Relaxed structures: monolayer Bi2Te3 on WSi2(110)

The learned potential PET-MAD placed the sheet on the contact. DFT then relaxed the sheet and the contact's outer planes.

The sheet on a slab of the contact (Bi2Si8Te3W4), relaxed in r2SCAN+rVV10:
17
Lattice="4.3721 0 0 -2.186 3.7863 0 0 0 31.255" pbc="T T F"
Si 1.084 0.626 7.034
Si 1.102 3.161 7.034
W -1.093 1.893 7.181
W 0 0 9.401
Si 2.195 1.268 9.352
Si -0.009 2.519 9.352
Si 1.084 0.626 11.675
W -1.093 1.893 11.669
Si 1.102 3.161 11.675
W 0 0 13.923
Si 2.201 1.271 13.962
Si -0.015 2.515 13.958
Te 2.179 3.784 16.686
Bi -0.021 2.514 18.435
Te 2.17 1.254 20.453
Bi 2.168 3.778 22.532
Te -0.021 2.514 24.239

The sheet on a slab of the contact (Bi2Si10Te3W5), relaxed in r2SCAN+rVV10:
20
Lattice="4.3721 0 0 -2.186 3.7863 0 0 0 33.5482" pbc="T T F"
Si 2.195 1.268 7.04
Si -0.009 2.519 7.04
W 0 0 7.199
Si 1.084 0.626 9.364
W -1.093 1.893 9.411
Si 1.102 3.161 9.364
W 0 0 11.683
Si 2.195 1.268 11.671
Si -0.009 2.519 11.671
Si 1.084 0.626 13.976
W -1.093 1.893 13.963
Si 1.102 3.161 13.976
W 4.372 0 16.214
Si 2.2 1.27 16.265
Si -0.015 2.516 16.26
Te 2.18 3.784 18.978
Bi -0.02 2.515 20.722
Te 2.171 1.256 22.732
Bi 2.171 3.78 24.809
Te -0.018 2.516 26.514
